Relaxed structures: Fm-3m Pd(111) on I4/m Ti5Te4(110)

12 cells of Pd(111) on 3 of Ti5Te4(110), with [3-2-1] along [1-1-1]; the film is strained by +4.4% and −2.3% in the plane and −0.7% along its normal. The learned potential PET-MAD placed the film on the substrate, for up to three pairs of terminations. DFT then relaxed up to 6 Å on each side of the interface, with the rest of the substrate held and the rest of the film rigid, and the same atoms of each slab alone.

The interface (Pd72Te24Ti30), relaxed in r2SCAN+rVV10:
126
Lattice="-1.8688 7.1785 0 -11.213 0 0 0 0 38.4" pbc="T T F"
Te -9.345 5.594 6.639
Te -5.607 5.594 6.639
Te -1.87 5.594 6.639
Ti -9.347 0.383 7.163
Ti -5.609 0.383 7.163
Ti -1.871 0.383 7.163
Te -11.214 2.398 7.421
Te -7.476 2.398 7.421
Te -3.739 2.398 7.421
Ti -11.212 4.888 8.612
Ti -7.474 4.888 8.612
Ti -3.737 4.888 8.612
Ti -9.345 7.144 9.126
Ti -5.607 7.144 9.126
Ti -1.869 7.144 9.126
Ti -9.343 2.22 9.496
Ti -5.606 2.22 9.496
Ti -1.868 2.22 9.496
Te -9.345 4.725 10.672
Te -5.607 4.725 10.672
Te -1.869 4.725 10.672
Ti -11.213 6.724 11.287
Ti -7.475 6.724 11.287
Ti -3.738 6.724 11.287
Te -11.213 1.59 11.488
Te -7.475 1.59 11.488
Te -3.738 1.59 11.488
Te -11.213 5.589 13.82
Te -7.475 5.589 13.82
Te -3.738 5.589 13.82
Ti -11.213 0.455 14.021
Ti -7.475 0.455 14.021
Ti -3.738 0.455 14.021
Te -9.353 2.427 14.622
Te -5.597 2.428 14.612
Te -1.87 2.43 14.63
Ti -9.354 4.972 15.814
Ti -5.598 4.968 15.805
Ti -1.878 4.976 15.812
Ti -11.223 7.156 16.226
Ti -7.453 7.158 16.227
Ti -3.746 7.171 16.244
Ti -7.463 2.249 16.599
Ti -11.216 2.268 16.643
Ti -3.743 2.268 16.641
Te -7.467 4.73 17.828
Te -11.215 4.765 17.868
Te -3.75 4.763 17.869
Te -9.333 1.618 18.529
Te -5.616 1.617 18.549
Te -1.883 1.71 18.565
Ti -9.319 6.646 18.604
Ti -1.91 6.71 18.626
Ti -5.602 6.673 18.652
Pd -10.481 5.255 20.534
Pd -7.674 5.286 20.465
Pd -4.871 5.208 20.598
Pd -2.058 5.23 20.64
Pd -1.75 0.357 20.731
Pd -11.753 2.866 20.697
Pd -3.33 2.88 20.676
Pd -10.171 0.446 20.778
Pd -7.373 0.505 20.795
Pd -4.559 0.486 20.792
Pd -8.934 2.891 20.756
Pd -6.139 2.883 20.759
Pd -10.332 3.647 22.938
Pd -7.504 3.654 22.938
Pd -11.825 6.005 22.93
Pd -9.023 5.986 22.883
Pd -6.231 6 22.9
Pd -3.432 6.012 22.931
Pd -3.134 1.248 22.985
Pd -0.339 1.248 22.984
Pd -8.75 1.258 23.021
Pd -5.952 1.254 23.032
Pd -4.674 3.631 22.959
Pd -1.899 3.633 22.964
Pd -4.494 2.048 25.204
Pd -1.694 2.042 25.193
Pd -10.111 2.055 25.195
Pd -7.306 2.063 25.209
Pd -11.66 4.438 25.171
Pd -8.862 4.438 25.153
Pd -6.053 4.438 25.156
Pd -3.247 4.439 25.174
Pd -10.391 6.816 25.161
Pd -7.599 6.808 25.155
Pd -4.803 6.818 25.158
Pd -1.99 6.824 25.162
Pd -9.901 0.461 27.382
Pd -7.098 0.461 27.382
Pd -4.295 0.461 27.382
Pd -1.491 0.461 27.382
Pd -11.459 2.854 27.382
Pd -8.655 2.854 27.382
Pd -5.852 2.854 27.382
Pd -3.049 2.854 27.382
Pd -10.213 5.247 27.382
Pd -7.41 5.247 27.382
Pd -4.606 5.247 27.382
Pd -1.803 5.247 27.382
Pd -11.273 1.254 29.577
Pd -8.47 1.254 29.577
Pd -5.666 1.254 29.577
Pd -2.863 1.254 29.577
Pd -10.027 3.647 29.577
Pd -7.224 3.647 29.577
Pd -4.42 3.647 29.577
Pd -1.617 3.647 29.577
Pd -11.584 6.04 29.577
Pd -8.781 6.04 29.577
Pd -5.978 6.04 29.577
Pd -3.175 6.04 29.577
Pd -9.829 2.041 31.805
Pd -7.026 2.041 31.805
Pd -4.223 2.041 31.805
Pd -1.42 2.041 31.805
Pd -11.387 4.434 31.805
Pd -8.584 4.434 31.805
Pd -5.78 4.434 31.805
Pd -2.977 4.434 31.805
Pd -12.944 6.827 31.805
Pd -10.141 6.827 31.805
Pd -7.338 6.827 31.805
Pd -4.534 6.827 31.805

The strained slab of Fm-3m Pd(111) alone (Pd72), relaxed in r2SCAN+rVV10:
72
Lattice="-1.8688 7.1785 0 -11.213 0 0 0 0 25.6" pbc="T T F"
Pd -10.21 0.443 7.288
Pd -7.409 0.445 7.289
Pd -4.607 0.444 7.289
Pd -1.801 0.443 7.289
Pd -11.769 2.836 7.289
Pd -8.967 2.837 7.289
Pd -6.163 2.837 7.289
Pd -3.358 2.835 7.288
Pd -10.521 5.228 7.289
Pd -7.717 5.228 7.288
Pd -4.914 5.229 7.289
Pd -2.111 5.228 7.289
Pd -8.763 1.239 9.507
Pd -5.96 1.239 9.507
Pd -3.156 1.238 9.507
Pd -0.353 1.238 9.507
Pd -10.321 3.632 9.508
Pd -7.518 3.631 9.507
Pd -4.713 3.631 9.507
Pd -1.911 3.631 9.508
Pd -11.876 6.024 9.507
Pd -9.073 6.024 9.506
Pd -6.27 6.024 9.507
Pd -3.467 6.024 9.507
Pd -10.133 2.037 11.705
Pd -7.329 2.037 11.706
Pd -4.526 2.037 11.705
Pd -1.723 2.037 11.705
Pd -11.691 4.431 11.706
Pd -8.887 4.43 11.706
Pd -6.083 4.43 11.705
Pd -3.281 4.43 11.706
Pd -10.443 6.823 11.705
Pd -7.64 6.823 11.705
Pd -4.837 6.823 11.705
Pd -2.034 6.823 11.705
Pd -9.945 0.443 13.907
Pd -7.141 0.443 13.907
Pd -4.338 0.443 13.907
Pd -1.535 0.443 13.907
Pd -11.502 2.836 13.907
Pd -8.699 2.836 13.907
Pd -5.896 2.836 13.907
Pd -3.092 2.836 13.907
Pd -10.256 5.229 13.907
Pd -7.453 5.229 13.907
Pd -4.65 5.229 13.907
Pd -1.846 5.229 13.907
Pd -11.316 1.236 16.102
Pd -8.513 1.236 16.102
Pd -5.71 1.236 16.102
Pd -2.906 1.236 16.102
Pd -10.07 3.629 16.102
Pd -7.267 3.629 16.102
Pd -4.464 3.629 16.102
Pd -1.661 3.629 16.102
Pd -11.628 6.021 16.102
Pd -8.824 6.021 16.102
Pd -6.021 6.021 16.102
Pd -3.218 6.021 16.102
Pd -9.873 2.023 18.33
Pd -7.07 2.023 18.33
Pd -4.266 2.023 18.33
Pd -1.463 2.023 18.33
Pd -11.43 4.416 18.33
Pd -8.627 4.416 18.33
Pd -5.824 4.416 18.33
Pd -3.021 4.416 18.33
Pd -10.184 6.809 18.33
Pd -7.381 6.809 18.33
Pd -4.578 6.809 18.33
Pd -1.775 6.809 18.33
